Relaxed structures: I41/amd Sn(101) on P6/mmm TaB2(10-11)

2 cells of Sn(101) on 3 of TaB2(10-11), with [11-1] along [2-1-1-3]; the film is strained by +2.6% and −1.3% in the plane and −0.4% along its normal. The learned potential PET-MAD placed the film on the substrate, for up to three pairs of terminations. DFT then relaxed up to 6 Å on each side of the interface, with the rest of the substrate held and the rest of the film rigid, and the same atoms of each slab alone.

The strained slab of I41/amd Sn(101) alone (Sn20), relaxed in r2SCAN+rVV10:
20
Lattice="1.541 4.2523 0 -7.7049 4.2523 0 0 0 25.6" pbc="T T F"
Sn -0.447 4.201 6.947
Sn -4.3 6.325 6.953
Sn 0.522 1.5 7.505
Sn -3.329 3.624 7.503
Sn -2.54 1.479 9.543
Sn -6.394 3.607 9.546
Sn 0.024 2.898 10.313
Sn -3.828 5.025 10.311
Sn -3.039 2.897 12.402
Sn -6.891 5.023 12.402
Sn -0.501 4.369 13.161
Sn -4.354 6.495 13.161
Sn 0.303 2.242 15.214
Sn -3.549 4.368 15.214
Sn -2.543 1.581 15.938
Sn -6.396 3.707 15.938
Sn -0.19 3.628 17.921
Sn -4.042 5.754 17.921
Sn -3.07 3.037 18.569
Sn -6.923 5.163 18.569
